Relaxed structures: amorphous Si92Mg8 oxynitride with 17% N

A learned potential made each cell by melting and quenching, and DFT then relaxed it at 0 K.

A cell of the glass, with its volume free (Mg3N10O52Si32), relaxed in r2SCAN+rVV10:
97
Lattice="10.7621 0 0 0 10.7621 0 0 0 10.7621" pbc="T T T"
O 7.861 6.525 0
O 6.612 4.027 0.324
O 5.232 10.502 0.443
O 0.185 0.008 0.83
O 1.281 4.577 0.805
Si 7.443 5.29 0.96
Si 9.912 9.4 1.047
Si 3.86 0.288 1.095
Si 3.11 8.254 1.232
O 8.449 10.061 1.368
Si 8.078 0.88 1.496
O 1.293 2.142 1.627
O 8.823 4.644 1.554
O 4.61 7.779 1.581
O 2.984 9.869 1.677
O 9.399 1.663 2.035
Si 0.156 1.101 2.109
Si 1.449 3.696 2.132
O 6.559 5.963 2.068
O 4.253 1.341 2.235
O 2.036 7.511 2.194
O 10.505 8.98 2.495
O 6.941 1.222 2.592
O 10.514 6.482 2.638
Si 5.489 6.99 2.711
Si 9.737 5.093 2.803
O 2.83 3.863 2.929
Si 0.671 7.754 2.992
O 0.153 3.997 3.064
Si 5.522 1.682 3.154
O 4.446 5.875 3.303
O 5.405 3.257 3.426
O 0.553 0.713 3.627
Si 4.203 4.356 3.669
O 6.231 7.985 3.697
O 8.699 5.362 4.011
O 5.368 0.65 4.456
O 0.984 8.043 4.554
O 3.556 8.518 4.557
Mg 5.219 9.272 4.569
Si 0.045 1.079 5.137
O 10.438 2.655 5.257
O 4.082 4.318 5.268
Si 9.14 6.173 5.335
O 9.195 7.813 5.264
N 9.395 0.143 5.448
Si 2.382 7.952 5.412
O 10.586 5.452 5.667
O 2.46 6.376 5.841
Si 5.369 0.885 6.085
Si 9.304 9.228 6.051
Si 0.159 3.93 6.17
N 1.331 0.804 6.329
Si 3.058 4.966 6.324
O 4.032 1.727 6.367
N 1.863 3.663 6.439
O 7.953 5.85 6.368
O 6.854 1.418 6.51
O 5.287 10.057 6.568
Si 8.292 0.604 6.728
Si 2.461 2.057 6.811
O 2.274 8.879 6.793
N 7.887 9.671 6.927
O 10.596 9.208 7.029
Si 1.225 10.052 7.225
O 9.938 3.852 7.439
Si 6.381 9.25 7.583
N 3.931 5.241 7.748
N 6.069 7.582 7.69
Si 7.473 6.479 7.752
O 9.168 1.34 7.893
O 2.711 1.998 8.438
Si 5.172 6.247 8.413
O 6.557 5.368 8.512
O 8.752 7.15 8.463
Si 9.516 2.81 8.599
O 1.298 10.342 8.809
O 6.323 10.059 8.977
O 8.049 3.32 9.064
O 1.688 5.226 9.194
Si 3.284 5.133 9.339
N 5.471 1.945 9.46
Si 3.815 2.257 9.621
N 0.013 2.883 9.732
Mg 1.087 8.594 9.657
O 4.389 6.249 9.865
Mg 1.111 1.145 10.006
O 10.138 5.605 10.023
Si 9.243 6.954 10.027
Si 6.145 0.441 10.074
Si 6.909 2.814 10.068
Si 0.521 4.474 10.115
O 3.607 3.755 10.158
O 2.674 8.17 10.481
N 10.054 8.326 10.555
O 3.116 1.159 10.665
N 7.477 1.305 10.732

A cell of the glass, with its volume free (Mg3N12O55Si35), relaxed in r2SCAN+rVV10:
105
Lattice="11.2899 0 0 0 11.2899 0 0 0 11.2899" pbc="T T T"
O 5.332 0.631 0.044
Mg 0.123 9.359 0.04
O 2.629 1.395 0.127
Si 8.54 8.808 0.508
O 7.265 9.8 0.625
N 11.098 1.634 0.834
O 4.722 2.83 0.949
O 5.315 7.238 0.947
O 8.001 7.352 0.915
Si 1.411 0.979 1.119
Si 4.067 4.264 1.061
Si 10.72 3.306 1.203
O 1.34 10.527 1.203
O 1.621 6.214 1.3
O 9.866 9.31 1.434
Si 6.688 6.829 1.705
O 6.946 5.192 1.791
O 9.283 3.625 1.941
O 0.706 3.819 2.07
O 3.252 4.464 2.408
Si 1.705 5.063 2.429
N 1.97 0.994 2.745
Si 8.245 4.647 2.677
Si 1.595 10.572 2.851
O 8.514 10.723 3.036
Si 9.816 9.76 3.101
N 5.59 10.705 3.088
O 6.88 7.421 3.222
O 9.024 5.937 3.268
O 2.904 9.875 3.507
N 0.135 10.197 3.634
Si 7.067 11.128 3.709
O 7.154 1.469 3.754
O 9.384 8.404 3.836
O 1.43 5.627 3.875
O 7.6 3.963 4.002
Si 8.324 7.215 4.01
Si 4.314 10.5 4.066
Si 2.134 1.708 4.284
O 2.451 3.258 4.522
Si 7.95 2.538 4.614
O 9.526 2.177 4.688
O 3.522 0.807 4.91
N 0.737 1.241 5.136
Si 1.563 4.57 5.136
O 7.264 10.647 5.322
Si 0.132 10.885 5.305
Si 10.914 2.527 5.547
O 4.687 9.845 5.517
O 9.834 10.74 5.549
N 0.111 4.054 5.648
O 8.05 7.073 5.572
O 2.546 5.428 6.095
O 7.569 2.324 6.211
Si 6.058 10.215 6.352
Mg 8.857 0.753 6.485
Si 3.947 0.922 6.584
N 0.738 10.161 6.701
N 5.599 0.613 6.904
O 10.361 1.987 7.044
O 3.431 2.382 7.076
Si 7.977 7.642 7.091
O 4.559 6.833 7.151
N 6.565 8.817 7.211
Mg 10.131 9.77 7.3
Si 6.495 2.005 7.421
Si 3.174 6.039 7.416
O 3.18 11.097 7.387
O 5.657 3.344 7.707
N 9.465 7.991 7.753
Si 1.668 10.852 7.886
O 7.106 6.552 7.969
Si 5.761 7.482 8.012
O 2.191 7.171 8.062
O 8.855 10.996 8.134
Si 4.124 3.281 8.263
O 1.161 1.067 8.407
Si 11.266 2.175 8.397
O 3.485 4.742 8.367
O 0.385 3.73 8.648
O 7.375 1.688 8.729
O 2.033 9.764 9.079
Si 10.041 7.548 9.237
Si 7.951 0.277 9.327
Si 1.911 8.174 9.294
O 10.123 5.935 9.4
O 10.214 1.948 9.575
O 4.161 2.417 9.64
O 5.323 7.629 9.557
O 6.673 10.598 9.604
O 0.298 8.066 9.718
Si 11.233 4.812 9.784
O 1.318 5.564 10.111
O 11.084 10.881 10.347
O 9.298 8.482 10.405
N 2.836 7.71 10.685
O 8.655 0.52 10.798
Si 10.268 0.862 10.765
Si 4.544 7.94 10.936
Si 4.207 1.748 11.114
O 10.653 4.14 11.126
N 3.817 5.206 11.102
Si 2.419 6.105 11.146
Si 6.01 10.472 11.081
O 4.725 9.521 11.185

A cell of the glass, with its volume free (Mg3N10O52Si32), relaxed in r2SCAN+rVV10:
97
Lattice="10.8667 0 0 0 10.8667 0 0 0 10.8667" pbc="T T T"
Si 2.21 4.171 0.034
O 0.578 4.3 0.007
O 1.945 0.125 0.152
O 8.257 1.141 0.218
O 6.676 8.819 0.25
Si 9.426 0.117 0.639
O 3.789 1.663 1.208
O 10.287 6.962 1.36
Si 0.771 7.855 1.435
O 8.784 9.759 1.47
O 10.369 1.053 1.562
N 2.916 4.205 1.595
Si 7.421 8.905 1.661
O 8.746 4.874 2.027
O 1.885 6.85 2.124
O 7.766 7.372 2.102
Si 9.065 6.446 2.277
O 0.515 9.212 2.277
Si 3.479 2.727 2.431
Si 2.626 5.497 2.643
O 8.347 2.246 2.948
O 6.671 9.624 2.904
Si 9.906 1.645 2.983
O 2.076 2.287 3.188
Si 8.81 3.808 3.297
N 10.452 3.233 3.442
O 3.983 5.807 3.531
N 4.633 2.981 3.656
Si 0.577 9.854 3.775
O 9.539 6.608 3.865
O 2.11 10.354 3.965
N 10.498 0.459 4.084
Si 1.14 3.285 4.058
Mg 5.874 4.634 4.055
N 1.778 4.904 4.115
Si 6.121 10.118 4.332
O 4.567 9.635 4.388
N 7.942 4.592 4.536
O 6.116 0.863 4.557
Mg 0.655 6.853 4.801
O 0.268 8.703 4.81
Si 4.897 1.881 4.94
Si 3.27 5.355 5.056
Si 3.258 10.282 5.086
Si 8.747 5.92 5.201
O 3.624 0.968 5.428
Si 10.852 1.1 5.616
O 0.983 2.497 5.575
O 2.67 6.795 5.602
O 6.922 9.471 5.611
O 4.889 5.234 5.683
O 10.205 5.944 6.073
O 7.78 6.777 6.196
O 9.541 1.757 6.272
O 5.254 2.747 6.341
O 2.937 4.185 6.352
O 5.017 7.952 6.396
N 2.746 9.303 6.429
O 0.548 10.832 6.595
Si 3.457 7.767 6.71
Si 4.539 4.105 6.847
Si 6.071 9.071 6.951
Mg 1.243 3.708 7.236
Si 1.224 9.454 7.171
O 0.593 7.937 7.258
O 5.322 10.459 7.427
O 8.348 3.666 7.581
Si 10.625 6.584 7.608
Si 9.258 2.339 7.725
Si 7.726 6.989 7.84
O 3.314 6.955 8.09
O 4.625 4.611 8.345
N 0.505 5.293 8.312
O 9.271 7.099 8.324
N 6.801 8.326 8.316
O 10.646 2.848 8.525
O 7.105 5.65 8.515
O 8.437 1.246 8.552
O 1.457 9.856 8.713
Si 7.781 4.294 8.99
Si 4.943 10.742 8.984
Si 4.078 5.986 9.213
O 3.741 0.885 9.306
Si 10.633 4.351 9.469
O 4.644 9.311 9.64
O 6.189 0.563 9.716
O 6.95 3.112 9.737
Si 7.419 1.541 9.787
O 9.094 4.577 9.904
Si 5.809 8.164 9.878
O 2.826 5.341 10.028
O 2.38 2.725 10.188
N 5.193 6.687 10.164
Si 1.033 9.899 10.242
O 10.347 10.38 10.329
Si 2.989 1.309 10.682
O 1.212 8.392 10.85

A cell of the glass, with its volume free (Mg3N12O55Si35), relaxed in r2SCAN+rVV10:
105
Lattice="11.4276 0 0 0 11.4276 0 0 0 11.4276" pbc="T T T"
Si 8.731 2.811 0.026
O 2.175 6.211 0.004
Si 3.628 7.017 0.108
O 3.116 8.531 0.09
Si 5.829 2.979 0.193
Si 9.29 5.19 0.336
Si 0.604 6.439 0.467
O 0.206 8.027 0.498
N 8.283 6.361 0.947
O 9.134 8.911 0.872
N 0.593 0.913 1.103
N 7.232 2.637 1.099
O 4.534 2.994 1.149
O 9.502 3.838 1.305
N 4.944 6.98 1.251
N 5.495 10.115 1.314
Si 5.838 8.422 1.39
O 2.859 10.808 1.475
Mg 11.022 2.59 1.845
O 0.567 5.664 1.914
Si 8.542 7.741 1.855
Si 1.843 0.502 2.108
O 7.492 0.009 2.368
Si 7.196 1.635 2.481
O 2.767 1.797 2.485
Si 4.245 2.365 2.608
N 7.039 8.189 2.619
Si 5.924 11.02 2.698
N 5.516 1.287 2.926
O 2.954 6.375 2.924
O 9.675 7.627 3.009
Mg 4.787 6.206 3.142
Si 1.536 5.837 3.199
O 1.384 0.167 3.642
O 8.268 2.113 3.564
O 4.061 3.603 3.71
O 0.709 7.226 3.889
N 10.816 2.684 3.997
O 2.9 9.287 3.976
N 5.562 10.042 4.065
N 1.445 4.531 4.246
O 10.369 5.355 4.214
Si 10.453 6.938 4.186
Si 6.445 8.507 4.255
O 10.046 0.164 4.402
Si 9.54 1.735 4.518
Si 1.687 8.439 4.632
Si 2.816 3.682 4.811
Si 11.264 4.076 4.762
N 5.33 7.297 4.761
O 0.449 9.421 4.927
Si 4.07 10.048 4.905
Si 1.937 0.7 5.078
O 7.729 8.769 5.245
O 3.41 0.035 5.31
O 2.243 2.26 5.284
Si 10.994 10.732 5.41
O 2.499 7.453 5.627
O 10.06 7.564 5.584
O 8.909 1.968 6.014
Si 4.155 7.572 5.973
O 0.722 0.252 6.082
O 3.473 4.391 6.098
Si 9.042 8.689 6.18
O 4.269 9.184 6.285
O 11.18 4.183 6.398
O 9.879 10.06 6.383
O 4.132 6.581 7.277
Si 3.192 5.251 7.43
Si 8.65 2.278 7.557
O 8.734 8.149 7.647
O 1.63 5.538 7.668
O 8.411 3.892 7.807
Si 0.139 4.912 7.798
O 10.587 6.173 8.141
O 7.365 1.456 8.182
O 9.952 1.858 8.391
O 6.278 5.005 8.711
Si 9.505 7.237 8.729
O 3.731 4.435 8.751
O 0.154 3.789 8.971
Si 7.869 4.783 9.042
O 8.257 6.355 9.275
Si 10.986 2.371 9.514
Si 4.934 5.065 9.595
Si 7.05 1.087 9.739
O 0.587 1.165 9.75
O 10.081 8.197 9.864
O 6.773 10.948 10.051
O 4.489 6.538 10.166
O 5.796 2.009 10.298
O 4.313 10.509 10.488
O 8.34 1.439 10.61
N 8.379 4.249 10.561
O 1.734 10.574 10.613
Si 0.503 0.134 11.023
O 10.379 2.564 11.018
O 5.573 4.502 11.01
Si 5.794 10.129 11.023
O 10.691 10.487 10.986
O 10.776 5.674 11.174
Mg 6.606 6.456 11.226
O 6.35 8.545 11.151
Si 10.392 8.934 11.275
Si 3.022 10.129 11.421

A cell of the glass, with its volume free (Mg3N10O52Si32), relaxed in r2SCAN+rVV10:
97
Lattice="11.0473 0 0 0 11.0473 0 0 0 11.0473" pbc="T T T"
O 4.79 3.487 0.047
Si 2.067 6.82 0.03
O 4.842 0.897 0.064
Si 3.334 9.063 0.1
O 7.141 2.233 0.225
O 2.277 10.451 0.324
O 0.548 6.514 0.529
O 9.023 0.264 0.731
Mg 2.728 1.406 0.676
Si 3.738 4.433 0.835
O 3.144 7.622 1.112
O 9.446 4.976 1.182
Si 7.927 1.318 1.303
O 0.151 9.178 1.269
O 4.509 9.602 1.344
Si 5.188 0.024 1.437
Si 10.75 5.806 1.691
O 2.859 3.38 1.804
O 6.73 0.293 1.851
O 4.571 5.334 1.891
O 7.057 4.649 1.97
O 8.61 2.486 2.242
Si 8.562 4.151 2.276
O 0.611 4.633 2.286
O 4.178 0.806 2.447
Si 5.695 4.604 2.815
N 10.331 7.079 2.83
Si 0.117 8.613 2.783
Mg 3.594 8.455 2.905
O 5.372 3.039 3.002
Si 1.803 3.853 2.994
O 1.67 8.636 3.467
Si 4.719 1.737 3.692
O 1.203 2.567 3.723
N 9.026 4.8 3.814
O 2.527 4.973 3.898
O 10.687 9.687 3.931
Si 9.244 6.553 4.066
O 7.699 7.138 4.135
O 5.77 5.367 4.223
O 4.631 8.767 4.433
O 2.171 11.019 4.408
O 5.9 0.905 4.453
O 3.441 2.113 4.507
Si 1.135 9.789 4.719
O 8.675 0.899 4.917
Si 1.867 1.558 4.9
O 7.234 3.023 5.035
Si 6.72 6.279 5.16
O 0.279 0.99 5.283
Si 7.169 1.42 5.296
Si 8.472 4.048 5.261
Si 2.584 5.416 5.454
N 2.92 7.042 5.642
O 9.807 6.953 5.567
Si 9.942 1.562 5.732
Si 4.403 7.95 5.773
O 9.687 3.157 5.885
O 3.681 4.448 6.137
O 5.78 7.136 6.127
O 1.161 5.061 6.192
N 7.811 5.349 6.176
N 1.105 9.272 6.328
O 2.077 2.208 6.452
O 4.725 2.188 6.758
Si 3.379 3.073 6.934
Si 9.005 6.35 6.889
Si 2.166 8.056 6.861
N 7.047 0.979 6.962
O 9.845 0.939 7.266
N 3.788 8.652 7.267
O 8.725 9.825 7.567
O 10.097 5.534 7.71
Si 0.654 5.567 7.651
Mg 10.967 10.191 7.723
Si 8.395 0.389 7.779
Si 5.567 1.305 7.772
O 1.323 7.043 7.861
O 8.359 7.351 7.971
O 4.759 11.04 8.215
O 6.324 8.981 8.258
Si 4.763 9.423 8.406
O 3.279 3.512 8.492
Si 7.879 8.762 8.534
O 0.977 4.606 8.891
O 5.883 2.227 9.049
O 8.371 0.579 9.369
Si 2.213 3.918 9.657
N 10.805 10.268 9.832
O 4.421 9.14 9.955
O 8.314 9.164 10.062
N 1.919 8.325 10.257
Si 9.213 10.557 10.333
O 1.939 2.617 10.513
Si 5.682 2.251 10.615
N 2.797 5.267 10.732
Si 0.865 9.546 10.864

A cell of the glass, with its volume free (Mg3N12O55Si35), relaxed in r2SCAN+rVV10:
105
Lattice="11.1335 0 0 0 11.1335 0 0 0 11.1335" pbc="T T T"
O 6.305 6.445 0.185
O 4.568 0.03 0.294
O 2.745 2.742 0.263
O 0.833 8.71 0.343
O 7.311 10.844 0.291
Si 5.964 4.812 0.504
O 1.614 5.96 0.525
Mg 8.504 6.872 0.741
O 5.633 8.899 0.658
Si 8.702 10.23 0.986
Si 5.906 10.472 0.991
O 4.458 4.641 1.09
Si 3.438 3.455 1.533
O 7.118 4.643 1.656
N 8.38 8.7 1.687
O 9.392 0.233 1.834
Si 1.598 5.589 2.099
O 4.151 2.334 2.438
O 2.255 4.162 2.367
Mg 9.89 1.885 2.588
O 0.072 5.641 2.591
O 6.064 10.862 2.557
O 2.525 6.754 2.733
O 0.615 1.841 2.888
N 8.633 6.371 2.982
Si 7.15 5.421 3.113
Si 8.558 8.155 3.263
O 7.559 1.904 3.407
N 9.369 3.734 3.407
O 5.595 5.986 3.357
Si 9.937 5.289 3.555
Si 6.636 0.609 3.806
O 0.936 10.547 3.931
O 9.752 8.964 4.014
Si 1.158 1.049 4.12
Si 4.081 2.167 4.065
Si 2.238 7.211 4.238
Si 8.099 3.174 4.348
O 0.881 8.024 4.292
O 7.389 8.076 4.436
O 5.312 1.223 4.524
O 2.705 1.46 4.511
N 6.961 4.429 4.527
O 4.297 3.696 4.635
Si 0.069 9.36 4.595
Si 5.315 4.962 4.669
O 7.612 10.858 4.772
O 3.449 8.022 4.872
O 10.374 5.747 5.085
O 1.928 5.87 5.117
O 0.249 1.255 5.48
O 8.532 2.554 5.76
O 4.783 5.947 5.85
Si 0.577 5.8 6.008
Si 7.082 8.119 6.009
Si 4.283 7.473 6.14
O 5.522 8.477 6.22
N 11.035 9.684 6.31
Si 7.976 10.907 6.386
Si 10.935 0.273 6.684
O 6.649 0.605 6.846
O 0.73 4.387 6.807
N 7.918 9.312 6.942
O 0.548 7.14 6.963
N 9.315 0.62 7.064
N 7.514 6.89 7.151
Si 8.771 2.362 7.354
O 3.372 7.66 7.468
O 7.937 3.988 7.627
Si 10.985 8.497 7.552
O 1.016 0.552 7.779
O 5.384 2.597 8.026
Si 7.386 5.46 8.047
Si 6.315 1.307 8.227
O 10.081 2.905 8.205
Si 0.223 3.889 8.247
Si 8.059 8.18 8.216
O 5.77 5.257 8.306
N 9.708 7.817 8.477
O 7.794 1.838 8.73
O 0.487 9.44 8.876
Si 5.261 3.891 9.025
O 10.998 5.273 8.99
Si 3.22 8.158 8.997
Si 1.7 10.941 9.019
O 5.549 0.203 9.111
O 1.243 3.071 9.178
O 3.649 3.926 9.245
N 3.103 9.903 9.19
O 3.014 1.166 9.41
Si 9.834 6.329 9.353
N 8.332 5.653 9.549
O 1.907 7.361 9.569
O 7.14 8.314 9.595
Mg 8.089 3.555 9.729
Si 2.67 2.79 9.811
O 4.539 7.684 9.782
Si 4.157 11.107 9.864
O 0.914 0.043 10.45
N 6.192 3.703 10.414
Si 0.059 9.801 10.541
Si 5.907 7.856 10.596
O 10.45 6.824 10.824
O 9.636 9.908 10.754
Si 0.965 7.192 10.888
